Relaxed surfaces of CuIn2AsTe2 (Cc)

Miller indices refer to the conventional cell with roughly a = 7.5 Å, b = 13.1 Å, c = 7.5 Å, beta = 109.5°. A slab's termination, or an adsorbate's site, needn't be the most stable one. Unless it was free, the lattice is the bulk crystal's, which may come from another functional.

A (010) slab with H added as an adsorbate (4 As, 4 Cu, 1 H, 8 In and 8 Te atoms, net moment 1 μB), relaxed in r2SCAN+rVV10 with the first 16 atoms held:
25
Lattice="7.5424 0 0 2.5005 7.1265 0 0 0 25.6394" pbc="T T F"
As 5.171 6.121 5.741
Te 7.392 2.787 5.912
In 0.47 0.102 6.439
Cu 5.234 3.983 6.626
In 6.031 6.922 8.054
Te 3.754 2.677 8.221
In 8.553 3.434 8.39
Te 8.781 6.266 8.482
As 7.437 2.417 10.505
Cu 7.537 0.058 10.567
Te 4.905 6.304 10.577
In 5.044 3.475 10.683
In 1.272 3.475 12.456
Cu 3.766 0.058 12.572
As 3.666 2.417 12.635
Te 8.676 6.304 12.563
Te 5.088 6.288 14.712
In 4.75 3.447 14.772
Te 7.538 2.703 14.94
In 9.892 6.993 14.986
Cu 1.623 3.757 16.581
As 8.612 5.969 17.011
Te 3.813 2.844 17.331
In 6.17 7.088 17.321
H 9.462 6.601 18.094

A (010) slab with H added as an adsorbate (4 As, 4 Cu, 1 H, 8 In and 8 Te atoms, net moment 1 μB), relaxed in r2SCAN+rVV10 with the first 16 atoms held:
25
Lattice="7.5424 0 0 2.5005 7.1265 0 0 0 25.6394" pbc="T T F"
As 5.171 6.121 5.741
Te 7.392 2.787 5.912
In 0.47 0.102 6.439
Cu 5.234 3.983 6.626
In 6.031 6.922 8.054
Te 3.754 2.677 8.221
In 8.553 3.434 8.39
Te 8.781 6.266 8.482
As 7.437 2.417 10.505
Cu 7.537 0.058 10.567
Te 4.905 6.304 10.577
In 5.044 3.475 10.683
In 1.272 3.475 12.456
Cu 3.766 0.058 12.572
As 3.666 2.417 12.635
Te 8.676 6.304 12.563
Te 5.022 6.27 14.67
In 4.751 3.433 14.78
Te 7.539 2.687 14.94
In 9.821 6.948 15.06
Cu 1.608 3.728 16.6
As 8.616 5.908 17.09
In 6.219 6.998 17.191
Te 3.801 2.711 17.29
H 5.172 6.452 18.455

A (010) slab with H added as an adsorbate (4 As, 4 Cu, 1 H, 8 In and 8 Te atoms, net moment 1 μB), relaxed in r2SCAN+rVV10 with the first 16 atoms held:
25
Lattice="7.5424 0 0 2.5005 7.1265 0 0 0 25.6394" pbc="T T F"
As 5.171 6.121 5.741
Te 7.392 2.787 5.912
In 0.47 0.102 6.439
Cu 5.234 3.983 6.626
In 6.031 6.922 8.054
Te 3.754 2.677 8.221
In 8.553 3.434 8.39
Te 8.781 6.266 8.482
As 7.437 2.417 10.505
Cu 7.537 0.058 10.567
Te 4.905 6.304 10.577
In 5.044 3.475 10.683
In 1.272 3.475 12.456
Cu 3.766 0.058 12.572
As 3.666 2.417 12.635
Te 8.676 6.304 12.563
In 4.761 3.483 14.742
Te 5.065 6.317 14.695
Te 7.511 2.64 14.913
In 9.836 6.904 15.049
Cu 1.52 3.862 16.533
H 7.908 5.066 16.534
In 3.73 0.059 17.274
Te 3.739 2.961 17.28
As 8.78 6.172 17.345

A (010) slab with H added as an adsorbate (4 As, 4 Cu, 1 H, 8 In and 8 Te atoms), relaxed in r2SCAN+rVV10 with the first 16 atoms held:
25
Lattice="7.5424 0 0 2.5005 7.1265 0 0 0 25.6394" pbc="T T F"
As 5.171 6.121 5.741
Te 7.392 2.787 5.912
In 0.47 0.102 6.439
Cu 5.234 3.983 6.626
In 6.031 6.922 8.054
Te 3.754 2.677 8.221
In 8.553 3.434 8.39
Te 8.781 6.266 8.482
As 7.437 2.417 10.505
Cu 7.537 0.058 10.567
Te 4.905 6.304 10.577
In 5.044 3.475 10.683
In 1.272 3.475 12.456
Cu 3.766 0.058 12.572
As 3.666 2.417 12.635
Te 8.676 6.304 12.563
Te 5.013 6.065 14.578
H 5.061 1.037 14.936
Te 7.646 2.665 14.949
In 4.796 3.136 14.898
In 9.885 6.872 15.122
In 4.286 0.18 16.409
Cu 1.575 3.911 16.558
Te 3.641 2.756 17.439
As 8.87 6.064 17.359

A (010) slab with H added as an adsorbate (4 As, 4 Cu, 1 H, 8 In and 8 Te atoms, net moment 0.8 μB), relaxed in r2SCAN+rVV10 with the first 16 atoms held:
25
Lattice="7.5424 0 0 2.5005 7.1265 0 0 0 25.6394" pbc="T T F"
As 5.171 6.121 5.741
Te 7.392 2.787 5.912
In 0.47 0.102 6.439
Cu 5.234 3.983 6.626
In 6.031 6.922 8.054
Te 3.754 2.677 8.221
In 8.553 3.434 8.39
Te 8.781 6.266 8.482
As 7.437 2.417 10.505
Cu 7.537 0.058 10.567
Te 4.905 6.304 10.577
In 5.044 3.475 10.683
In 1.272 3.475 12.456
Cu 3.766 0.058 12.572
As 3.666 2.417 12.635
Te 8.676 6.304 12.563
Te 5.079 6.32 14.687
Te 7.378 2.797 14.873
In 4.412 3.541 14.868
H 2.573 4.47 14.978
In 9.885 7.09 15.031
Cu 1.75 3.912 16.206
In 4.365 0.022 16.718
As 9.083 6.029 17.277
Te 3.695 2.603 17.444

A (010) slab (4 As, 4 Cu, 8 In and 8 Te atoms), relaxed in r2SCAN+rVV10 with the first 16 atoms held:
24
Lattice="7.5424 0 0 2.5005 7.1265 0 0 0 25.6394" pbc="T T F"
As 5.171 6.121 5.741
Te 7.392 2.787 5.912
In 0.47 0.102 6.439
Cu 5.234 3.983 6.626
In 6.031 6.922 8.054
Te 3.754 2.677 8.221
In 8.553 3.434 8.39
Te 8.781 6.266 8.482
As 7.437 2.417 10.505
Cu 7.537 0.058 10.567
Te 4.905 6.304 10.577
In 5.044 3.475 10.683
In 1.272 3.475 12.456
Cu 3.766 0.058 12.572
As 3.666 2.417 12.635
Te 8.676 6.304 12.563
Te 5.004 6.275 14.649
In 4.787 3.443 14.742
Te 7.526 2.675 14.921
In 9.79 6.915 15.093
Cu 1.456 3.994 16.508
In 4.233 0.101 16.697
Te 3.623 2.791 17.215
As 8.931 6.122 17.406
